Relaxed surfaces of Bi8Zr3Ti5O28 (P1)

Miller indices refer to the conventional cell with roughly a = 7.5 Å, b = 7.5 Å, c = 10.7 Å, alpha = 90.2°, beta = 90.4°, gamma = 90.1°. A slab's termination, or an adsorbate's site, needn't be the most stable one. Unless it was free, the lattice is the bulk crystal's, which may come from another functional.

A (100) slab (16 Bi, 56 O, 10 Ti and 6 Zr atoms), relaxed in r2SCAN with the first 32 atoms held:
88
Lattice="7.5154 0 0 -0.1085 10.6647 0 0 0 28.9686" pbc="T T F"
Ti 3.123 8.379 11.666
Bi 6.592 3.318 11.779
O 1.036 4.476 11.847
O 3.546 6.866 12.824
O 2.742 9.607 12.963
O 6.364 7.009 13.125
O 7.373 9.556 13.12
Ti 1.108 0.382 13.383
Ti 4.914 5.683 13.419
Bi 4.572 0.549 13.606
Bi 1.603 5.505 13.641
O 7.314 1.592 13.731
O 6.296 4.273 13.766
O 2.673 1.576 13.874
O 3.493 4.423 13.964
Bi 6.567 8.155 15.004
O 1.248 3.748 15.084
O 4.835 2.194 15.194
O 5.025 6.433 15.217
Ti 3.05 3 15.325
Zr 6.826 3.012 15.343
O 1.234 10.3 15.312
O 0.906 7.176 15.5
O 4.682 9.848 15.552
Bi 2.762 8.601 15.656
O 7.16 1.48 16.686
O 2.437 1.748 16.761
O 3.459 4.137 16.767
O 6.392 4.251 16.89
Ti 1.136 0.303 17.082
Zr 4.791 5.686 17.136
Bi 5.291 0.275 17.322
O 1.365 3.179 7.345
O 4.849 2.654 7.447
O 5.28 6.257 7.605
Bi 6.612 7.88 7.68
Zr 6.884 2.922 7.927
O 1.361 10.227 7.898
Ti 3.082 2.941 8.061
O 1.196 7.18 8.104
Bi 2.869 8.596 8.086
O 5.106 9.359 8.256
O 7.256 1.443 9.087
O 3.352 4.34 9.168
O 6.6 4.227 9.308
O 2.713 1.703 9.362
Ti 1.294 0.206 9.549
Zr 4.987 5.67 9.51
O 6.554 7.092 9.823
Bi 5.365 0.007 9.881
Bi 1.408 5.953 9.854
O 3.429 7.012 9.866
O 2.64 9.572 10.031
O 7.247 9.812 10.205
O 1.318 7.528 11.416
O 4.931 9.02 11.386
O 1.427 0.965 11.543
Bi 2.766 2.648 11.487
O 5.167 4.983 11.521
Zr 6.912 8.272 11.607
O 4.733 1.824 11.737
O 3.28 7.109 17.378
Bi 0.816 5.96 17.527
O 2.334 9.591 17.502
O 6.39 6.938 17.612
O 7.026 9.806 17.621
Bi 2.785 2.872 18.712
O 4.724 9.152 18.843
O 1.261 1.172 18.951
O 1.047 7.545 19.002
Ti 2.967 8.413 19.038
O 4.612 4.848 19.064
Zr 6.635 8.38 19.332
O 4.45 1.671 19.527
O 1.041 4.597 19.558
Bi 6.601 3.195 19.732
O 3.238 7.025 20.234
O 2.54 9.742 20.254
O 5.894 7.063 20.599
Ti 0.94 0.533 20.678
Ti 4.762 5.582 20.749
O 7.332 9.667 20.659
Bi 4.124 0.316 21.145
O 7.144 1.694 21.102
Bi 1.585 5.981 21.128
O 6.051 4.399 21.306
O 2.363 1.241 21.67
O 3.283 4.938 21.698
